Relaxed structures: Fd-3m LaNi2(111) on P-3m1 TiTe2(0001)

4 cells of LaNi2(111) on 7 of TiTe2(0001), with [1-10] along [5-4-10]; the film is strained by −2.8% and −2.8% in the plane and +3.1% along its normal. The learned potential PET-MAD placed the film on the substrate, for up to three pairs of terminations. DFT then relaxed up to 6 Å on each side of the interface, with the rest of the substrate held and the rest of the film rigid, and the same atoms of each slab alone.

The interface (24 La, 48 Ni, 28 Te and 14 Ti atoms), relaxed in r2SCAN+rVV10:
114
Lattice="-1.8912 9.8268 0 -7.5647 -6.5512 0 0 0 38.4" pbc="T T F"
Te -7.571 -2.188 6.952
Te -3.789 -2.188 6.952
Te -5.68 1.087 6.952
Te -1.898 1.087 6.952
Te -7.571 4.363 6.952
Te -3.789 4.363 6.952
Te -1.898 7.639 6.952
Ti -5.684 -3.289 8.669
Ti -7.576 -0.014 8.669
Ti -3.793 -0.014 8.669
Ti -5.684 3.262 8.669
Ti -1.902 3.262 8.669
Ti -3.793 6.538 8.669
Ti -1.902 9.813 8.669
Te -7.572 -4.369 10.376
Te -5.681 -1.093 10.376
Te -1.899 -1.093 10.376
Te -7.572 2.182 10.376
Te -3.79 2.182 10.376
Te -5.681 5.458 10.376
Te -1.899 5.458 10.376
Te -3.811 -2.192 13.458
Te -7.634 -2.129 13.569
Te -5.745 1.064 13.61
Te -1.849 1.096 13.562
Te -7.534 4.327 13.628
Te -3.821 4.297 13.576
Te -1.91 7.705 13.628
Ti -5.696 -3.217 15.143
Ti -3.761 -0.036 15.141
Ti -3.856 6.533 15.139
Ti -1.892 3.259 15.239
Ti -7.534 -6.435 15.32
Ti -7.684 0.011 15.313
Ti -5.614 3.163 15.318
Te -5.67 -1.063 16.894
Te -1.893 -1.124 16.899
Te -5.721 5.453 16.894
Te -7.482 -4.091 17.025
Te -3.602 1.955 17.016
Te -2.195 5.399 17.012
Te -7.583 2.188 17.092
La -3.81 -2.192 19.334
La -7.762 -0.555 19.299
La -0.438 0.443 19.32
La -5.114 3.391 19.314
Ni -6.757 -3.135 19.372
Ni -3.184 0.842 19.365
Ni -3.404 5.591 19.357
Ni -7.603 2.195 19.536
Ni -5.634 -3.882 21.294
Ni -8.092 -3.069 21.334
Ni -6.146 -1.463 21.298
Ni -2.046 -0.52 21.301
Ni -4.393 0.243 21.288
Ni -2.455 1.967 21.333
Ni -2.809 4.395 21.325
Ni -5.164 5.275 21.294
Ni -3.332 6.936 21.287
Ni -6.641 1.068 21.396
Ni -9.059 1.922 21.393
Ni -7.103 3.587 21.398
La -7.585 -5.411 22.698
La -8.598 -0.544 22.681
La -4.737 2.7 22.7
La -3.829 -2.178 22.769
Ni -5.725 -0.015 23.487
Ni -1.931 3.289 23.47
Ni -6.623 4.928 23.483
Ni -2.895 8.23 23.481
La -6.687 -2.704 24.024
La -2.858 0.576 24.023
La -7.603 2.195 24.034
La -3.809 5.457 24.021
Ni -6.186 -5.171 25.604
Ni -4.294 -3.536 25.603
Ni -2.404 -1.896 25.604
Ni -4.764 -1.078 25.604
Ni -7.132 -0.258 25.604
Ni -0.512 -0.261 25.603
Ni -5.24 1.377 25.603
Ni -0.981 2.198 25.604
Ni -3.35 3.018 25.604
Ni -5.709 3.835 25.604
Ni -1.458 4.653 25.603
Ni -1.927 7.111 25.604
La -6.654 -2.716 27.187
La -2.872 0.56 27.187
La -7.6 2.197 27.187
La -3.818 5.473 27.187
Ni -7.599 -5.446 27.718
Ni -3.816 -2.17 27.718
Ni -8.544 -0.533 27.718
Ni -4.762 2.743 27.718
La -5.706 0.013 28.33
La -1.924 3.289 28.33
La -6.652 4.927 28.33
La -2.869 8.202 28.33
Ni -7.123 -4.091 29.904
Ni -5.217 -2.437 29.909
Ni -7.6 -1.61 29.907
Ni -3.341 -0.815 29.904
Ni -8.069 0.822 29.904
Ni -1.434 0.839 29.909
Ni -3.818 1.665 29.907
Ni -6.162 2.477 29.909
Ni -8.546 3.303 29.907
Ni -4.287 4.098 29.904
Ni -2.38 5.752 29.909
Ni -4.763 6.579 29.907
La -5.695 0.031 31.481
La -1.913 3.306 31.481
La -6.64 4.944 31.481
La -2.858 8.22 31.481

The strained slab of Fd-3m LaNi2(111) alone (24 La and 48 Ni atoms), relaxed in r2SCAN+rVV10:
72
Lattice="-1.8912 9.8268 0 -7.5647 -6.5512 0 0 0 25.6" pbc="T T F"
La -7.621 -5.431 6.631
La -3.836 -2.163 6.63
La -8.571 -0.523 6.63
La -4.787 2.742 6.63
Ni -6.675 -2.722 6.854
Ni -2.893 0.554 6.854
Ni -7.62 2.191 6.854
Ni -3.837 5.467 6.854
Ni -5.707 -3.834 8.678
Ni -8.122 -2.997 8.679
Ni -6.191 -1.327 8.68
Ni -1.924 -0.559 8.679
Ni -4.34 0.278 8.679
Ni -6.653 1.079 8.679
Ni -9.068 1.916 8.678
Ni -2.408 1.949 8.68
Ni -7.137 3.587 8.679
Ni -2.87 4.354 8.678
Ni -5.285 5.191 8.678
Ni -3.354 6.862 8.68
La -7.617 -5.45 10.093
La -3.835 -2.174 10.093
La -8.563 -0.536 10.092
La -4.78 2.741 10.092
Ni -5.724 0.014 10.823
Ni -1.942 3.289 10.823
Ni -6.67 4.927 10.823
Ni -2.888 8.203 10.823
La -6.668 -2.71 11.361
La -2.885 0.566 11.361
La -7.613 2.203 11.361
La -3.831 5.479 11.361
Ni -6.198 -5.173 12.949
Ni -4.306 -3.538 12.948
Ni -2.416 -1.897 12.949
Ni -4.776 -1.079 12.948
Ni -7.144 -0.259 12.949
Ni -0.524 -0.262 12.948
Ni -5.252 1.376 12.948
Ni -0.994 2.196 12.948
Ni -3.362 3.016 12.949
Ni -5.721 3.834 12.948
Ni -1.47 4.651 12.948
Ni -1.939 7.11 12.948
La -6.667 -2.717 14.532
La -2.884 0.558 14.532
La -7.612 2.196 14.532
La -3.83 5.472 14.532
Ni -7.611 -5.447 15.063
Ni -3.828 -2.172 15.063
Ni -8.556 -0.534 15.063
Ni -4.774 2.742 15.063
La -5.718 0.012 15.675
La -1.936 3.288 15.675
La -6.664 4.925 15.675
La -2.882 8.201 15.675
Ni -7.135 -4.092 17.249
Ni -3.353 -0.817 17.249
Ni -8.081 0.821 17.249
Ni -4.299 4.097 17.249
Ni -5.229 -2.438 17.254
Ni -7.612 -1.612 17.252
Ni -1.446 0.838 17.254
Ni -3.83 1.664 17.252
Ni -6.174 2.476 17.254
Ni -8.558 3.302 17.252
Ni -2.392 5.751 17.254
Ni -4.775 6.577 17.252
La -5.707 0.029 18.826
La -1.925 3.305 18.826
La -6.652 4.943 18.826
La -2.87 8.218 18.826

The interface (24 La, 48 Ni, 28 Te and 14 Ti atoms), relaxed in r2SCAN+rVV10:
114
Lattice="-1.8912 9.8268 0 -7.5647 -6.5512 0 0 0 38.4" pbc="T T F"
Te -7.571 -2.188 6.82
Te -3.789 -2.188 6.82
Te -5.68 1.087 6.82
Te -1.898 1.087 6.82
Te -7.571 4.363 6.82
Te -3.789 4.363 6.82
Te -1.898 7.639 6.82
Ti -5.684 -3.289 8.537
Ti -7.576 -0.014 8.537
Ti -3.793 -0.014 8.537
Ti -5.684 3.262 8.537
Ti -1.902 3.262 8.537
Ti -3.793 6.538 8.537
Ti -1.902 9.813 8.537
Te -7.572 -4.369 10.245
Te -5.681 -1.093 10.245
Te -1.899 -1.093 10.245
Te -7.572 2.182 10.245
Te -3.79 2.182 10.245
Te -5.681 5.458 10.245
Te -1.899 5.458 10.245
Te -3.831 -2.205 13.426
Te -5.693 1.086 13.415
Te -3.768 4.336 13.419
Te -1.901 7.675 13.415
Te -7.559 -2.219 13.464
Te -1.898 1.116 13.462
Te -7.616 4.355 13.463
Ti -3.784 6.545 15.039
Ti -7.574 -0.005 15.076
Ti -3.798 0.007 15.074
Ti -5.691 3.277 15.075
Ti -1.878 3.336 15.149
Ti -5.638 -3.332 15.153
Ti -0.078 -0.013 15.15
Te -2.014 -1.155 16.798
Te -5.69 -1.098 16.827
Te -7.574 2.189 16.826
Te -3.787 2.175 16.827
Te -5.573 5.388 16.802
Te -1.892 5.579 16.806
Te -7.577 -4.369 17.001
La -5.281 -3.233 19.26
La -5.684 1.086 19.278
La -2.156 3.601 19.264
La -2.066 9.45 19.253
Ni -7.629 -0.513 21.141
Ni -3.412 0.249 21.143
Ni -6.622 -5.429 21.186
Ni -7.2 -2.98 21.183
Ni -2.946 -2.215 21.224
Ni -5.312 -1.341 21.188
Ni -1.484 1.84 21.181
Ni -8.048 1.925 21.194
Ni -3.847 2.675 21.191
Ni -6.175 3.531 21.151
Ni -4.283 5.157 21.222
Ni -2.43 6.858 21.223
La -1.106 -0.56 22.545
La -4.745 -3.898 22.575
La -5.748 1.088 22.622
La -1.912 4.445 22.56
Ni -6.679 -1.649 23.333
Ni -2.901 1.643 23.334
Ni -7.643 3.27 23.334
Ni -3.852 6.546 23.33
La -7.634 -4.377 23.888
La -3.874 -1.129 23.91
La -8.608 0.585 23.912
La -4.744 3.816 23.91
Ni -5.74 -2.742 25.461
Ni -8.108 -1.922 25.462
Ni -6.216 -0.287 25.46
Ni -1.957 0.534 25.461
Ni -4.325 1.354 25.462
Ni -6.685 2.172 25.461
Ni -9.053 2.991 25.462
Ni -2.433 2.989 25.46
Ni -7.161 4.626 25.46
Ni -2.903 5.447 25.461
Ni -5.271 6.267 25.462
Ni -3.379 7.902 25.46
La -7.628 -4.382 27.059
La -3.846 -1.107 27.059
La -8.574 0.531 27.059
La -4.792 3.807 27.059
Ni -4.792 -3.837 27.562
Ni -1.01 -0.561 27.562
Ni -5.738 1.077 27.562
Ni -1.955 4.352 27.562
La -6.682 -1.654 28.263
La -2.9 1.622 28.263
La -7.628 3.259 28.263
La -3.845 6.535 28.263
Ni -6.177 -4.102 29.709
Ni -4.333 -2.504 29.715
Ni -2.395 -0.827 29.709
Ni -4.818 0.011 29.713
Ni -7.123 0.811 29.709
Ni -0.55 0.771 29.715
Ni -5.278 2.409 29.715
Ni -1.035 3.286 29.713
Ni -3.341 4.087 29.709
Ni -5.763 4.924 29.713
Ni -1.496 5.685 29.715
Ni -1.981 8.2 29.713
Ni -7.621 -4.377 31.537
Ni -3.839 -1.102 31.537
Ni -8.567 0.536 31.537
Ni -4.784 3.812 31.537
La -6.691 -1.648 31.636
La -2.909 1.628 31.636
La -7.637 3.266 31.636
La -3.854 6.541 31.636

The strained slab of Fd-3m LaNi2(111) alone (24 La and 48 Ni atoms), relaxed in r2SCAN+rVV10:
72
Lattice="-1.8912 9.8268 0 -7.5647 -6.5512 0 0 0 25.6" pbc="T T F"
La -5.195 -3.283 6.718
La -1.403 -0.03 6.721
La -6.1 1.637 6.722
La -2.35 4.923 6.714
Ni -6.753 -5.382 8.363
Ni -7.254 -2.91 8.355
Ni -2.972 -2.104 8.359
Ni -5.353 -1.258 8.357
Ni -7.7 -0.466 8.36
Ni -3.475 0.368 8.357
Ni -8.197 2.003 8.357
Ni -1.569 2.012 8.352
Ni -3.915 2.808 8.361
Ni -6.298 3.656 8.357
Ni -4.416 5.281 8.353
Ni -2.517 6.934 8.358
La -4.801 -3.822 9.899
La -1.021 -0.542 9.903
La -5.758 1.089 9.904
La -1.966 4.362 9.893
Ni -6.691 -1.637 10.53
Ni -2.91 1.639 10.529
Ni -7.637 3.277 10.53
Ni -3.855 6.553 10.531
La -7.628 -4.365 11.111
La -3.849 -1.09 11.11
La -8.583 0.542 11.111
La -4.792 3.821 11.109
Ni -5.747 -2.729 12.673
Ni -8.115 -1.909 12.673
Ni -6.223 -0.275 12.672
Ni -1.964 0.546 12.673
Ni -4.332 1.366 12.673
Ni -6.692 2.184 12.673
Ni -9.06 3.004 12.673
Ni -2.44 3.001 12.672
Ni -7.168 4.639 12.672
Ni -2.91 5.46 12.673
Ni -5.278 6.279 12.673
Ni -3.386 7.914 12.672
La -7.636 -4.37 14.271
La -3.853 -1.094 14.271
La -8.581 0.544 14.271
La -4.799 3.819 14.271
Ni -4.799 -3.824 14.773
Ni -1.017 -0.549 14.773
Ni -5.745 1.089 14.773
Ni -1.962 4.365 14.773
La -6.689 -1.642 15.474
La -2.907 1.634 15.474
La -7.635 3.272 15.474
La -3.853 6.547 15.474
Ni -6.185 -4.09 16.921
Ni -4.34 -2.492 16.927
Ni -2.402 -0.814 16.921
Ni -4.825 0.023 16.925
Ni -7.13 0.823 16.921
Ni -0.557 0.784 16.927
Ni -5.285 2.421 16.927
Ni -1.042 3.299 16.925
Ni -3.348 4.099 16.921
Ni -5.77 4.937 16.925
Ni -1.503 5.697 16.927
Ni -1.988 8.212 16.925
Ni -7.628 -4.365 18.749
Ni -3.846 -1.089 18.749
Ni -8.574 0.548 18.749
Ni -4.791 3.824 18.749
La -6.698 -1.635 18.847
La -2.916 1.64 18.847
La -7.644 3.278 18.847
La -3.861 6.554 18.847
